Hexagonal FrGaTe2 from first principles

This crystal was modelled from FrScSe2 (P63/mmc; itself a constructed crystal) by replacing Se by Te, then replacing Sc by Ga.

Method
Our DFT code relaxed the cell in HSE06, with our DFT code's soft PAW datasets, plane waves to 480 eV, Gaussian smearing of 0.1 eV. A copy was also relaxed with r2SCAN (our DFT code), r2SCAN+SOC (our DFT code) and the machine-learned potential PET-MAD-S 1.6.

Computing times, on virtual CPUs of a shared AMD EPYC server
Method | k-points | One run
HSE06 (our DFT code) | 10×10×2 | 52 s on 12 CPUs
HSE06 (VASP) | 4×4×1 | not given
r2SCAN (our DFT code) | 10×10×2 | 55 s on 1 CPU
MS1 (VASP) | 10×10×2 | not given
r2SCAN+SOC (our DFT code) | 10×10×2 | 3.3 min on 2 CPUs
HSE12s (VASP) | 5×5×1 | not given
PET-MAD-S 1.6 | n/a | under 1 s on 1 CPU
One run is the wall time to compute the 8-atom cell from scratch, at fixed geometry with those k-points, plus any analysis of its bands, orbitals and charges, which differs between methods. Semilocal runs correct the energies, forces and stresses of HSE06 (VASP) for a coarse k-mesh, and a single run's time leaves them out.

Structure
The crystal is hexagonal (P63/mmc). Its primitive cell in JSON:
{"lattice_angstrom": [[4.2436, 0.0, 0.0], [-2.1218, 3.675, 0.0], [0.0, 0.0, 17.972]], "species": ["Ga", "Ga", "Te", "Te", "Te", "Te", "Fr", "Fr"], "fractional": [[0.0, 0.0, 0.0], [0.0, 0.0, 0.5], [0.3333, 0.6667, 0.5842], [0.6667, 0.3333, 0.4158], [0.6667, 0.3333, 0.0842], [0.3333, 0.6667, 0.9158], [0.3333, 0.6667, 0.25], [0.6667, 0.3333, 0.75]]}

Stability
At 0 K, PBEsol in the program VASP finds no imaginary vibration at the zone centre.

Properties
Property | HSE06 | r2SCAN | r2SCAN+SOC | PET-MAD-S 1.6
Band gap (eV) | 0.45 | 0.16 | 0.12 | n/a
Formation energy (eV/atom) | −0.503 | −0.537 | −0.542 | −0.540
Volume per atom (Å³) | 35.03 | 35.38 | 35.44 | 35.11
Bulk modulus (GPa) | n/a | n/a | n/a | 32
Shear modulus (GPa) | n/a | n/a | n/a | 9
Debye temperature from elasticity (K) | n/a | n/a | n/a | 121

In HSE06 the gap is indirect; the conduction edge is mainly Ga s and Te p.